Relaxed structures: La4Cu3S4O4

One point defect at a time was put into La4Cu3S4O4: O vacancy (site 2 of 2); Cu vacancy (site 2 of 2). The perfect cell has 30 atoms. Its lattice was held, and the atoms relaxed.

La4Cu3S4O4 (Fmm2), relaxed in r2SCAN+rVV10:
{"group": "Fmm2", "cell": {"a": 7.985, "b": 7.985, "c": 16.472}, "sites": [["Cu", "4a", 0, 0, 0.9999], ["Cu", "8b", 0.25, 0.25, 0], ["La", "8c", 0, 0.2493, 0.1738], ["La", "8d", 0.2493, 0, 0.8262], ["O", "4a", 0, 0, 0.251], ["O", "4a", 0, 0, 0.749], ["O", "8b", 0.25, 0.25, 0.25], ["S", "8c", 0, 0.2471, 0.9241], ["S", "8d", 0.2468, 0, 0.0759]]}

A neutral O vacancy (site 2 of 2) in La4Cu3S4O4 (Fmm2), 30-atom cell, relaxed in r2SCAN:
{"group": "Amm2", "cell": {"a": 8.008, "b": 8.008, "c": 16.638}, "sites": [["Cu", "2a", 0, 0, 0.0037], ["Cu", "2b", 0.5, 0, 0.4974], ["Cu", "8f", 0.2507, 0.2409, 0.0005], ["La", "4c", 0.2431, 0, 0.1762], ["La", "4c", 0.265, 0, 0.6634], ["La", "4d", 0, 0.235, 0.3382], ["La", "4e", 0.5, 0.2462, 0.8244], ["O", "2a", 0, 0, 0.2568], ["O", "2b", 0.5, 0, 0.2489], ["O", "2b", 0.5, 0, 0.7455], ["O", "8f", 0.2333, 0.2336, 0.75], ["S", "4c", 0.2402, 0, 0.9172], ["S", "4c", 0.2539, 0, 0.4208], ["S", "4d", 0, 0.2491, 0.0805], ["S", "4e", 0.5, 0.2473, 0.578]]}

A neutral O vacancy (site 2 of 2) in La4Cu3S4O4 (Fmm2), 30-atom cell, relaxed in PBEsol (doubtful: it relaxed to a cell whose proportions differ from the given one's by over 8%):
{"group": "Amm2", "cell": {"a": 7.926, "b": 7.926, "c": 16.32}, "sites": [["Cu", "2a", 0, 0, 0.0035], ["Cu", "2b", 0.5, 0, 0.4978], ["Cu", "8f", 0.2499, 0.2427, 0.0003], ["La", "4c", 0.2435, 0, 0.1748], ["La", "4c", 0.2648, 0, 0.6629], ["La", "4d", 0, 0.2358, 0.3386], ["La", "4e", 0.5, 0.2469, 0.8258], ["O", "2a", 0, 0, 0.2561], ["O", "2b", 0.5, 0, 0.249], ["O", "2b", 0.5, 0, 0.7461], ["O", "8f", 0.2341, 0.2343, 0.75], ["S", "4c", 0.2404, 0, 0.9171], ["S", "4c", 0.2526, 0, 0.4209], ["S", "4d", 0, 0.2499, 0.5809], ["S", "4e", 0.5, 0.2486, 0.5778]]}

A neutral O vacancy (site 2 of 2) in La4Cu3S4O4 (Fmm2), 30-atom cell, relaxed in r2SCAN+rVV10:
{"group": "Amm2", "cell": {"a": 7.985, "b": 7.985, "c": 16.472}, "sites": [["Cu", "2a", 0, 0, 0.0038], ["Cu", "2b", 0.5, 0, 0.4977], ["Cu", "8f", 0.2507, 0.2411, 0.0004], ["La", "4c", 0.2438, 0, 0.1754], ["La", "4c", 0.2643, 0, 0.663], ["La", "4d", 0, 0.2353, 0.3385], ["La", "4e", 0.5, 0.2461, 0.8252], ["O", "2a", 0, 0, 0.2563], ["O", "2b", 0.5, 0, 0.2491], ["O", "2b", 0.5, 0, 0.7457], ["O", "8f", 0.2335, 0.2339, 0.75], ["S", "4c", 0.2408, 0, 0.9169], ["S", "4c", 0.2535, 0, 0.4209], ["S", "4d", 0, 0.2498, 0.5805], ["S", "4e", 0.5, 0.2489, 0.578]]}

A neutral Cu vacancy (site 2 of 2) in La4Cu3S4O4 (Fmm2), 30-atom cell, relaxed in r2SCAN:
29
Lattice="-5.6626 -5.6626 0 5.6626 -5.6626 0 2.8313 -2.8313 8.319" pbc="T T T"
Cu -5.535 -5.67 0.003
Cu -0.128 -5.655 0.003
Cu 2.831 -5.663 0.003
Cu 0 -8.494 0.052
S 4.289 -7.044 1.204
S 1.374 -4.281 1.204
S 1.331 -9.902 1.302
S -1.331 -7.086 1.302
La -1.385 -9.891 2.9
La -4.231 -7.055 2.899
La 1.385 -7.096 2.9
La -1.431 -4.271 2.899
O -2.825 -8.479 4.137
O 2.825 -8.509 4.137
O 2.831 -5.663 4.096
O 0 -2.831 4.125
O 0.01 -11.321 4.183
O 2.831 -11.325 4.199
O 0 -8.494 4.218
O -0.01 -5.667 4.183
La 4.224 -7.073 5.39
La 1.439 -4.252 5.39
La 1.407 -9.899 5.455
La -1.407 -7.088 5.455
S 1.507 -7.064 7.01
S 4.156 -4.262 7.01
S 4.207 -9.87 7.112
S 7.118 -7.117 7.112
Cu 2.831 -5.663 8.265

A neutral Cu vacancy (site 2 of 2) in La4Cu3S4O4 (Fmm2), 30-atom cell, relaxed in PBEsol (doubtful: it relaxed to a cell whose proportions differ from the given one's by over 8%):
29
Lattice="-5.6043 -5.6043 0 5.6043 -5.6043 0 2.8021 -2.8021 8.1602" pbc="T T T"
Cu 0 -8.406 0.043
Cu -5.5 -5.612 0.002
Cu -0.104 -5.596 0.002
Cu 2.802 -5.604 0.003
S 4.233 -6.981 1.196
S 1.371 -4.228 1.196
S 1.336 -9.8 1.266
S -1.336 -7.013 1.266
La -1.371 -9.791 2.825
La -4.19 -6.982 2.823
La 1.371 -7.022 2.825
La -1.414 -4.226 2.823
O 2.802 -5.604 4.023
O 0 -2.802 4.047
O 0.01 -11.204 4.101
O 2.802 -11.209 4.117
O -2.795 -8.392 4.061
O 0 -8.406 4.134
O 2.795 -8.421 4.061
O -0.01 -5.609 4.101
La 4.18 -7.001 5.309
La 1.424 -4.208 5.309
La 1.395 -9.797 5.369
La -1.395 -7.016 5.369
S 1.473 -6.99 6.885
S 4.131 -4.218 6.885
S 4.174 -9.777 6.963
S 7.035 -7.036 6.963
Cu 2.802 -5.604 8.115

A neutral Cu vacancy (site 2 of 2) in La4Cu3S4O4 (Fmm2), 30-atom cell, relaxed in r2SCAN+rVV10:
29
Lattice="-5.6463 -5.6463 0 5.6463 -5.6463 0 2.8231 -2.8231 8.2358" pbc="T T T"
Cu 0 -8.469 0.048
Cu -5.526 -5.655 0.003
Cu -0.121 -5.637 0.003
Cu 2.823 -5.646 0.003
S 4.269 -7.029 1.2
S 1.377 -4.263 1.2
S 1.347 -9.871 1.273
S -1.347 -7.067 1.273
La -1.383 -9.863 2.86
La 1.383 -7.076 2.86
La -4.216 -7.036 2.855
La -1.43 -4.257 2.855
O 0.01 -11.288 4.138
O -2.815 -8.455 4.099
O 2.815 -8.484 4.099
O -0.01 -5.651 4.138
O 2.823 -5.646 4.058
O 0 -2.823 4.083
O 2.823 -11.293 4.157
O 0 -8.469 4.174
La 4.215 -7.053 5.348
La 1.432 -4.24 5.348
La 1.401 -9.873 5.414
La -1.401 -7.066 5.414
S 4.201 -9.846 7.034
S 7.091 -7.093 7.034
S 1.484 -7.04 6.954
S 4.163 -4.252 6.954
Cu 2.823 -5.646 8.185
